Relaxed surfaces of Sc2TeS2 (Immm)

Miller indices refer to the conventional cell with roughly a = 3.9 Å, b = 5.1 Å, c = 12.6 Å. A slab's termination, or an adsorbate's site, needn't be the most stable one. Unless it was free, the lattice is the bulk crystal's, which may come from another functional.

A (011) slab (6 S, 6 Sc and 3 Te atoms), relaxed in r2SCAN+rVV10:
15
Lattice="3.8995 0 0 1.9498 6.7606 0 0 0 27.1809" pbc="T T F"
S 1.95 5.137 7.494
Sc 3.9 3.803 8.298
Te 1.95 1.668 8.65
Sc 1.95 6.514 9.618
S 3.9 5.006 10.421
S 3.9 0.565 12.113
Sc 3.9 5.813 12.848
Te 1.95 3.816 13.59
Sc 3.9 1.82 14.333
S 1.95 0.307 15.068
S 3.9 2.626 16.76
Sc 1.95 1.119 17.563
Te 1.95 5.964 18.531
Sc 3.9 3.829 18.883
S 1.95 2.496 19.687

A (010) slab (12 S, 12 Sc and 6 Te atoms), relaxed in r2SCAN+rVV10:
30
Lattice="3.8995 0 0 0 12.5309 0 0 0 27.5986" pbc="T T F"
Te 1.95 0 6.893
S 1.95 3.658 7.409
S 1.95 8.873 7.409
Sc 0 2.108 7.602
Sc 0 10.423 7.602
Sc 1.95 4.103 9.896
Sc 1.95 8.428 9.896
S 0 2.375 10.029
Te 0 6.265 9.994
S 0 10.156 10.029
S 1.95 3.794 12.492
S 1.95 8.737 12.492
Te 1.95 0 12.648
Sc 0 2.129 12.588
Sc 0 10.402 12.588
Sc 1.95 4.137 15.011
Te 0 6.265 14.95
Sc 1.95 8.394 15.011
S 0 2.471 15.107
S 0 10.06 15.107
Te 1.95 0 17.605
S 1.95 3.891 17.57
S 1.95 8.64 17.57
Sc 0 2.163 17.702
Sc 0 10.368 17.702
Sc 1.95 4.158 19.997
Sc 1.95 8.373 19.997
S 0 2.608 20.189
S 0 9.923 20.189
Te 0 6.265 20.706

A (103) slab (12 S, 12 Sc and 6 Te atoms), relaxed in r2SCAN+rVV10:
30
Lattice="5.0794 0 0 -2.5397 8.5715 0 0 0 29.6465" pbc="T T F"
S 0.006 3.973 7.216
Te 2.545 7.269 7.591
Sc 2.545 4.383 7.772
Sc 0.003 1.58 7.897
S 2.543 1.792 7.972
S 0.004 1.471 10.38
Sc 2.543 1.659 10.549
Sc 2.542 7.447 10.475
Te 2.542 4.563 10.554
S 0.002 7.695 10.779
S 2.542 7.348 13.101
Sc 0.002 7.589 13.333
Te 2.54 1.916 13.415
Sc 2.54 4.821 13.447
S 0 5.028 13.64
S 2.54 4.72 16.006
Sc 0 4.927 16.2
Te -0.001 7.832 16.231
Sc 2.538 2.159 16.314
S -0.002 2.399 16.545
S 2.538 2.053 18.868
Te -0.002 5.184 19.093
Sc -0.003 8.089 19.098
Sc -0.002 2.3 19.172
S 2.536 8.277 19.266
S -0.003 7.956 21.675
Sc 2.536 8.168 21.75
Sc -0.005 5.365 21.874
Te -0.005 2.479 22.056
S 2.534 5.775 22.43
